Relaxed structures from a DFT study of the reaction Sb (second layer) + Si (top layer) → Sb (top layer) + Si (second layer) (direct exchange between the top two layers; the two bonded atoms swap places directly, with no adatom or vacancy to help) on clean Si(001)-2×1, strained by +1.5% in its plane

They can include metastable forms and reference structures, such as a clean host or a free molecule. Learned potentials proposed many of the starting structures, and made any amorphous part.

A slab (H32SbSi111, net moment 1 μB), relaxed in r2SCAN+rVV10 with the first 64 atoms held:
144
Lattice="15.6054 0 0 0 15.6054 0 0 0 22.5" pbc="T T F"
H 1.951 0.807 6
H 5.852 0.807 6
H 9.753 0.807 6
H 13.655 0.807 6
H 1.951 3.094 6
H 5.852 3.094 6
H 9.753 3.094 6
H 13.655 3.094 6
H 1.951 4.708 6
H 5.852 4.708 6
H 9.753 4.708 6
H 13.655 4.708 6
H 1.951 6.996 6
H 5.852 6.996 6
H 9.753 6.996 6
H 13.655 6.996 6
H 1.951 8.61 6
H 5.852 8.61 6
H 9.753 8.61 6
H 13.655 8.61 6
H 1.951 10.897 6
H 5.852 10.897 6
H 9.753 10.897 6
H 13.655 10.897 6
H 1.951 12.511 6
H 5.852 12.511 6
H 9.753 12.511 6
H 13.655 12.511 6
H 1.951 14.798 6
H 5.852 14.798 6
H 9.753 14.798 6
H 13.655 14.798 6
Si 1.951 1.951 6.955
Si 5.852 1.951 6.955
Si 9.753 1.951 6.955
Si 13.655 1.951 6.955
Si 1.951 5.852 6.955
Si 5.852 5.852 6.955
Si 9.753 5.852 6.955
Si 13.655 5.852 6.955
Si 1.951 9.753 6.955
Si 5.852 9.753 6.955
Si 9.753 9.753 6.955
Si 13.655 9.753 6.955
Si 1.951 13.655 6.955
Si 5.852 13.655 6.955
Si 9.753 13.655 6.955
Si 13.655 13.655 6.955
Si 0 1.951 8.3
Si 3.901 1.951 8.3
Si 7.803 1.951 8.3
Si 11.704 1.951 8.3
Si 0 5.852 8.3
Si 3.901 5.852 8.3
Si 7.803 5.852 8.3
Si 11.704 5.852 8.3
Si 0 9.753 8.3
Si 3.901 9.753 8.3
Si 7.803 9.753 8.3
Si 11.704 9.753 8.3
Si 0 13.655 8.3
Si 3.901 13.655 8.3
Si 7.803 13.655 8.3
Si 11.704 13.655 8.3
Si 3.919 0 9.647
Si 7.748 0.001 9.645
Si 11.719 0 9.643
Si 15.546 0 9.635
Si 3.947 3.896 9.63
Si 7.786 3.903 9.646
Si 11.752 3.901 9.647
Si 15.579 3.9 9.64
Si 3.909 7.807 9.638
Si 7.754 7.8 9.647
Si 11.728 7.805 9.638
Si 15.543 7.804 9.634
Si 3.971 11.703 9.641
Si 11.761 11.704 9.643
Si 15.596 11.706 9.641
Si 7.795 11.702 9.65
Si 1.918 -0.001 10.881
Si 1.97 3.896 10.876
Si 9.771 3.886 10.909
Si 1.914 7.809 10.879
Si 9.742 7.823 10.891
Si 1.99 11.706 10.879
Si 9.787 11.701 10.902
Si 9.728 15.601 10.893
Si 5.863 3.87 11.069
Si 13.673 3.901 11.089
Si 5.818 7.829 11.076
Si 13.633 7.808 11.083
Si 5.886 11.698 11.094
Si 13.688 11.712 11.078
Si 5.828 15.599 11.092
Si 13.632 15.603 11.078
Si 9.761 1.937 12.215
Si 1.948 1.95 12.187
Si 1.915 5.851 12.171
Si 9.852 5.866 12.157
Si 1.959 9.757 12.189
Si 9.781 9.755 12.217
Si 1.955 13.654 12.19
Si 9.76 13.655 12.199
Si 5.684 5.841 12.396
Si 5.846 1.943 12.499
Si 13.66 1.941 12.472
Si 13.653 5.859 12.478
Si 5.868 9.756 12.512
Si 13.671 9.763 12.467
Si 5.859 13.647 12.491
Si 13.66 13.66 12.477
Si 0.112 1.843 13.711
Si 7.914 1.767 13.728
Si 11.611 2.028 13.717
Si 3.774 2.053 13.718
Si 3.709 5.744 13.72
Si 11.61 5.783 13.734
Si 0.101 5.954 13.709
Si 0.119 9.658 13.704
Si 7.952 9.682 13.731
Si 3.788 9.858 13.725
Si 11.632 9.874 13.711
Si 3.789 13.551 13.717
Si 11.602 13.565 13.708
Si 7.926 13.746 13.714
Si 0.116 13.757 13.711
Sb 7.874 5.949 13.838
Si 0.981 3.897 14.438
Si 2.874 7.818 14.443
Si 0.997 11.707 14.44
Si 8.833 11.723 14.402
Si 2.901 15.601 14.44
Si 10.716 15.596 14.425
Si 8.926 3.702 14.485
Si 10.79 7.851 14.467
Si 3.207 3.893 15.145
Si 0.645 7.806 15.123
Si 3.224 11.708 15.135
Si 11.053 11.719 15.122
Si 0.672 15.603 15.126
Si 11.139 3.888 15.153
Si 8.489 15.559 15.158
Si 8.591 8.007 15.351

A slab (H32SbSi111, net moment 1 μB), relaxed in r2SCAN+rVV10 with the first 64 atoms held:
144
Lattice="15.6054 0 0 0 15.6054 0 0 0 22.5" pbc="T T F"
H 1.951 0.807 6
H 5.852 0.807 6
H 9.753 0.807 6
H 13.655 0.807 6
H 1.951 3.094 6
H 5.852 3.094 6
H 9.753 3.094 6
H 13.655 3.094 6
H 1.951 4.708 6
H 5.852 4.708 6
H 9.753 4.708 6
H 13.655 4.708 6
H 1.951 6.996 6
H 5.852 6.996 6
H 9.753 6.996 6
H 13.655 6.996 6
H 1.951 8.61 6
H 5.852 8.61 6
H 9.753 8.61 6
H 13.655 8.61 6
H 1.951 10.897 6
H 5.852 10.897 6
H 9.753 10.897 6
H 13.655 10.897 6
H 1.951 12.511 6
H 5.852 12.511 6
H 9.753 12.511 6
H 13.655 12.511 6
H 1.951 14.798 6
H 5.852 14.798 6
H 9.753 14.798 6
H 13.655 14.798 6
Si 1.951 1.951 6.955
Si 5.852 1.951 6.955
Si 9.753 1.951 6.955
Si 13.655 1.951 6.955
Si 1.951 5.852 6.955
Si 5.852 5.852 6.955
Si 9.753 5.852 6.955
Si 13.655 5.852 6.955
Si 1.951 9.753 6.955
Si 5.852 9.753 6.955
Si 9.753 9.753 6.955
Si 13.655 9.753 6.955
Si 1.951 13.655 6.955
Si 5.852 13.655 6.955
Si 9.753 13.655 6.955
Si 13.655 13.655 6.955
Si 0 1.951 8.3
Si 3.901 1.951 8.3
Si 7.803 1.951 8.3
Si 11.704 1.951 8.3
Si 0 5.852 8.3
Si 3.901 5.852 8.3
Si 7.803 5.852 8.3
Si 11.704 5.852 8.3
Si 0 9.753 8.3
Si 3.901 9.753 8.3
Si 7.803 9.753 8.3
Si 11.704 9.753 8.3
Si 0 13.655 8.3
Si 3.901 13.655 8.3
Si 7.803 13.655 8.3
Si 11.704 13.655 8.3
Si 3.962 0 9.636
Si 7.787 0 9.642
Si 11.769 0 9.636
Si 15.59 0 9.645
Si 3.919 3.901 9.643
Si 7.748 3.903 9.646
Si 11.717 3.901 9.646
Si 15.545 3.9 9.636
Si 3.965 7.803 9.64
Si 7.78 7.803 9.642
Si 11.759 7.803 9.64
Si 15.59 7.803 9.644
Si 3.919 11.705 9.643
Si 7.747 11.702 9.646
Si 11.716 11.705 9.646
Si 15.545 11.706 9.636
Si 1.985 0 10.879
Si 9.789 0 10.873
Si 1.918 3.9 10.878
Si 9.727 3.909 10.901
Si 1.985 7.803 10.88
Si 9.775 7.803 10.88
Si 1.918 11.705 10.878
Si 9.727 11.697 10.901
Si 5.875 0 11.082
Si 13.681 0 11.09
Si 5.826 3.902 11.089
Si 13.63 3.893 11.081
Si 5.876 7.803 11.093
Si 13.677 7.803 11.084
Si 5.825 11.704 11.089
Si 13.63 11.713 11.08
Si 9.756 1.943 12.189
Si 1.949 1.951 12.187
Si 1.951 5.85 12.185
Si 9.723 5.869 12.199
Si 9.722 9.737 12.198
Si 1.951 9.755 12.186
Si 1.949 13.654 12.186
Si 9.756 13.663 12.189
Si 5.845 1.946 12.48
Si 13.652 1.949 12.49
Si 5.853 5.848 12.49
Si 13.671 5.845 12.469
Si 5.854 9.757 12.49
Si 13.67 9.761 12.469
Si 5.845 13.66 12.48
Si 13.652 13.656 12.491
Si 3.782 1.848 13.714
Si 11.586 1.831 13.723
Si 7.911 2.027 13.704
Si 0.116 2.053 13.715
Si 0.121 5.744 13.715
Si 7.924 5.77 13.701
Si 11.598 5.878 13.681
Si 3.785 5.953 13.713
Si 3.785 9.654 13.713
Si 11.597 9.729 13.681
Si 7.924 9.836 13.701
Si 0.12 9.861 13.715
Si 0.117 13.552 13.715
Si 7.911 13.576 13.706
Si 3.782 13.759 13.714
Si 11.586 13.774 13.723
Si 0.998 0 14.441
Si 8.807 -0.001 14.442
Si 2.902 3.901 14.441
Si 10.666 3.862 14.433
Si 0.994 7.803 14.438
Si 2.902 11.705 14.441
Si 10.664 11.744 14.434
Si 10.928 7.803 14.864
Si 3.225 0.001 15.13
Si 0.673 3.898 15.134
Si 8.446 3.892 15.071
Si 3.222 7.803 15.122
Si 0.673 11.707 15.134
Si 8.443 11.712 15.075
Si 11.036 0 15.155
Sb 8.329 7.803 15.319

A slab (H32SbSi111, net moment 1 μB), relaxed in r2SCAN+rVV10 with the first 64 atoms held:
144
Lattice="15.6054 0 0 0 15.6054 0 0 0 22.5" pbc="T T F"
H 1.951 0.807 6
H 5.852 0.807 6
H 9.753 0.807 6
H 13.655 0.807 6
H 1.951 3.094 6
H 5.852 3.094 6
H 9.753 3.094 6
H 13.655 3.094 6
H 1.951 4.708 6
H 5.852 4.708 6
H 9.753 4.708 6
H 13.655 4.708 6
H 1.951 6.996 6
H 5.852 6.996 6
H 9.753 6.996 6
H 13.655 6.996 6
H 1.951 8.61 6
H 5.852 8.61 6
H 9.753 8.61 6
H 13.655 8.61 6
H 1.951 10.897 6
H 5.852 10.897 6
H 9.753 10.897 6
H 13.655 10.897 6
H 1.951 12.511 6
H 5.852 12.511 6
H 9.753 12.511 6
H 13.655 12.511 6
H 1.951 14.798 6
H 5.852 14.798 6
H 9.753 14.798 6
H 13.655 14.798 6
Si 1.951 1.951 6.955
Si 5.852 1.951 6.955
Si 9.753 1.951 6.955
Si 13.655 1.951 6.955
Si 1.951 5.852 6.955
Si 5.852 5.852 6.955
Si 9.753 5.852 6.955
Si 13.655 5.852 6.955
Si 1.951 9.753 6.955
Si 5.852 9.753 6.955
Si 9.753 9.753 6.955
Si 13.655 9.753 6.955
Si 1.951 13.655 6.955
Si 5.852 13.655 6.955
Si 9.753 13.655 6.955
Si 13.655 13.655 6.955
Si 0 1.951 8.3
Si 3.901 1.951 8.3
Si 7.803 1.951 8.3
Si 11.704 1.951 8.3
Si 0 5.852 8.3
Si 3.901 5.852 8.3
Si 7.803 5.852 8.3
Si 11.704 5.852 8.3
Si 0 9.753 8.3
Si 3.901 9.753 8.3
Si 7.803 9.753 8.3
Si 11.704 9.753 8.3
Si 0 13.655 8.3
Si 3.901 13.655 8.3
Si 7.803 13.655 8.3
Si 11.704 13.655 8.3
Si 7.79 -0.001 9.647
Si 11.756 0.001 9.648
Si 15.588 -0.001 9.643
Si 3.919 3.901 9.644
Si 7.751 3.901 9.641
Si 11.73 3.901 9.638
Si 15.546 3.901 9.638
Si 3.961 7.805 9.635
Si 7.79 7.803 9.647
Si 11.756 7.802 9.648
Si 15.588 7.804 9.643
Si 3.915 11.704 9.644
Si 7.737 11.704 9.637
Si 11.718 11.704 9.642
Si 15.542 11.704 9.637
Si 3.962 15.603 9.635
Si 1.983 -0.001 10.877
Si 9.778 0.004 10.908
Si 1.92 3.902 10.879
Si 9.739 3.901 10.878
Si 1.983 7.804 10.877
Si 9.778 7.799 10.908
Si 1.915 11.704 10.879
Si 9.717 11.704 10.874
Si 5.831 3.901 11.084
Si 13.635 3.901 11.087
Si 5.876 7.812 11.08
Si 13.68 7.806 11.087
Si 5.822 11.704 11.087
Si 13.628 11.704 11.084
Si 5.876 15.595 11.08
Si 13.68 15.603 11.087
Si 1.953 1.95 12.185
Si 9.778 1.971 12.197
Si 9.779 5.831 12.196
Si 1.952 5.854 12.184
Si 1.95 9.754 12.187
Si 9.746 9.764 12.195
Si 9.747 13.644 12.194
Si 1.951 13.655 12.186
Si 5.837 1.941 12.469
Si 13.661 1.948 12.48
Si 5.836 5.861 12.469
Si 13.661 5.855 12.48
Si 5.852 9.757 12.489
Si 13.657 9.758 12.484
Si 5.852 13.65 12.489
Si 13.658 13.65 12.484
Si 3.783 1.844 13.715
Si 11.594 1.876 13.7
Si 7.916 1.956 13.66
Si 0.119 2.052 13.71
Si 0.12 5.751 13.711
Si 7.916 5.844 13.659
Si 11.594 5.925 13.699
Si 3.782 5.961 13.715
Si 3.784 9.652 13.715
Si 11.591 9.673 13.712
Si 0.117 9.857 13.715
Si 7.913 9.889 13.726
Si 7.915 13.517 13.726
Si 0.118 13.551 13.715
Si 11.591 13.736 13.711
Si 3.784 13.757 13.714
Si 1 -0.002 14.439
Si 2.908 3.902 14.437
Si 0.999 7.804 14.44
Si 8.819 7.859 14.412
Si 2.902 11.705 14.441
Si 8.822 15.546 14.412
Si 10.696 11.704 14.456
Si 11.041 3.901 14.75
Si 11.037 0.001 15.074
Si 0.68 3.901 15.121
Si 3.228 7.807 15.133
Si 11.034 7.802 15.071
Si 0.674 11.704 15.131
Si 3.228 15.603 15.133
Si 8.464 11.703 15.17
Sb 8.468 3.9 15.345

A slab (H32SbSi111, net moment 1 μB), relaxed in r2SCAN+rVV10 with the first 64 atoms held:
144
Lattice="15.6054 0 0 0 15.6054 0 0 0 22.5" pbc="T T F"
H 1.951 0.807 6
H 5.852 0.807 6
H 9.753 0.807 6
H 13.655 0.807 6
H 1.951 3.094 6
H 5.852 3.094 6
H 9.753 3.094 6
H 13.655 3.094 6
H 1.951 4.708 6
H 5.852 4.708 6
H 9.753 4.708 6
H 13.655 4.708 6
H 1.951 6.996 6
H 5.852 6.996 6
H 9.753 6.996 6
H 13.655 6.996 6
H 1.951 8.61 6
H 5.852 8.61 6
H 9.753 8.61 6
H 13.655 8.61 6
H 1.951 10.897 6
H 5.852 10.897 6
H 9.753 10.897 6
H 13.655 10.897 6
H 1.951 12.511 6
H 5.852 12.511 6
H 9.753 12.511 6
H 13.655 12.511 6
H 1.951 14.798 6
H 5.852 14.798 6
H 9.753 14.798 6
H 13.655 14.798 6
Si 1.951 1.951 6.955
Si 5.852 1.951 6.955
Si 9.753 1.951 6.955
Si 13.655 1.951 6.955
Si 1.951 5.852 6.955
Si 5.852 5.852 6.955
Si 9.753 5.852 6.955
Si 13.655 5.852 6.955
Si 1.951 9.753 6.955
Si 5.852 9.753 6.955
Si 9.753 9.753 6.955
Si 13.655 9.753 6.955
Si 1.951 13.655 6.955
Si 5.852 13.655 6.955
Si 9.753 13.655 6.955
Si 13.655 13.655 6.955
Si 0 1.951 8.3
Si 3.901 1.951 8.3
Si 7.803 1.951 8.3
Si 11.704 1.951 8.3
Si 0 5.852 8.3
Si 3.901 5.852 8.3
Si 7.803 5.852 8.3
Si 11.704 5.852 8.3
Si 0 9.753 8.3
Si 3.901 9.753 8.3
Si 7.803 9.753 8.3
Si 11.704 9.753 8.3
Si 0 13.655 8.3
Si 3.901 13.655 8.3
Si 7.803 13.655 8.3
Si 11.704 13.655 8.3
Si 3.97 0.001 9.641
Si 7.794 0.001 9.65
Si 11.762 0.001 9.644
Si 15.595 -0.001 9.642
Si 3.909 3.898 9.636
Si 7.754 3.904 9.647
Si 11.728 3.9 9.639
Si 15.543 3.9 9.634
Si 3.945 7.808 9.631
Si 7.786 7.8 9.645
Si 11.751 7.803 9.648
Si 15.578 7.805 9.642
Si 3.921 11.703 9.646
Si 7.749 11.703 9.645
Si 11.72 11.704 9.643
Si 15.547 11.704 9.636
Si 1.99 -0.001 10.88
Si 9.786 0 10.901
Si 1.915 3.897 10.879
Si 9.743 3.88 10.892
Si 1.969 7.809 10.874
Si 9.77 7.816 10.909
Si 1.919 11.707 10.88
Si 9.73 11.705 10.891
Si 5.886 0.005 11.093
Si 5.818 3.874 11.074
Si 13.633 3.896 11.084
Si 5.862 7.834 11.066
Si 13.672 7.803 11.091
Si 5.829 11.711 11.092
Si 13.633 11.709 11.078
Si 13.688 15.599 11.08
Si 1.957 1.949 12.189
Si 9.775 1.946 12.215
Si 9.848 5.837 12.159
Si 1.916 5.855 12.169
Si 1.945 9.755 12.186
Si 9.759 9.766 12.213
Si 1.957 13.655 12.189
Si 9.76 13.651 12.195
Si 5.683 5.863 12.392
Si 5.866 1.948 12.508
Si 13.67 1.943 12.47
Si 13.652 5.844 12.48
Si 5.848 9.761 12.496
Si 13.657 9.764 12.472
Si 5.861 13.661 12.489
Si 13.66 13.652 12.479
Si 3.788 1.843 13.723
Si 11.625 1.834 13.706
Si 0.119 2.045 13.707
Si 7.946 2.021 13.734
Si 0.105 5.751 13.707
Si 11.609 5.925 13.732
Si 3.71 5.963 13.716
Si 3.776 9.653 13.714
Si 11.607 9.677 13.716
Si 0.108 9.862 13.71
Si 7.914 9.934 13.726
Si 0.12 13.549 13.711
Si 7.927 13.561 13.71
Si 11.6 13.747 13.705
Si 3.792 13.76 13.715
Sb 7.868 5.754 13.837
Si 2.885 3.887 14.443
Si 0.98 7.81 14.439
Si 2.9 11.71 14.434
Si 10.711 11.716 14.423
Si 0.998 15.599 14.443
Si 8.824 15.586 14.404
Si 10.787 3.859 14.468
Si 8.919 7.997 14.491
Si 0.658 3.899 15.118
Si 3.207 7.814 15.139
Si 0.673 11.703 15.132
Si 3.226 15.601 15.134
Si 11.043 15.594 15.113
Si 11.133 7.818 15.15
Si 8.486 11.749 15.155
Si 8.587 3.697 15.351
